Relaxed crystal structures

CoAlGe (P21/m), relaxed in r2SCAN:
{"group": "P2_1/m", "cell": {"a": 4.681, "b": 3.99, "c": 4.885, "beta": 108.82}, "sites": [["Co", "2e", 0.1189, 0.25, 0.3837], ["Al", "2e", 0.1175, 0.25, 0.8874], ["Ge", "2e", 0.6125, 0.25, 0.3611]]}

RhAlSi (P21/m), relaxed in r2SCAN:
{"group": "P2_1/m", "cell": {"a": 4.859, "b": 4.027, "c": 5.06, "beta": 110.27}, "sites": [["Rh", "2e", 0.1305, 0.25, 0.3885], ["Al", "2e", 0.1596, 0.25, 0.9043], ["Si", "2e", 0.6141, 0.25, 0.3747]]}

CoGaGe (P21/m), relaxed in r2SCAN:
{"group": "P2_1/m", "cell": {"a": 4.714, "b": 4.007, "c": 4.87, "beta": 108.89}, "sites": [["Co", "2e", 0.1212, 0.25, 0.3925], ["Ga", "2e", 0.1234, 0.25, 0.8942], ["Ge", "2e", 0.6109, 0.25, 0.3639]]}

RhAlGe (P21/m), relaxed in r2SCAN:
{"group": "P2_1/m", "cell": {"a": 4.958, "b": 4.211, "c": 5.089, "beta": 111.26}, "sites": [["Rh", "2e", 0.1186, 0.25, 0.3809], ["Al", "2e", 0.1144, 0.25, 0.8876], ["Ge", "2e", 0.6045, 0.25, 0.3426]]}

RhGaGe (P21/m), relaxed in r2SCAN:
{"group": "P2_1/m", "cell": {"a": 5.004, "b": 4.272, "c": 5.099, "beta": 112.35}, "sites": [["Rh", "2e", 0.1226, 0.25, 0.3926], ["Ga", "2e", 0.1229, 0.25, 0.8948], ["Ge", "2e", 0.6064, 0.25, 0.3574]]}
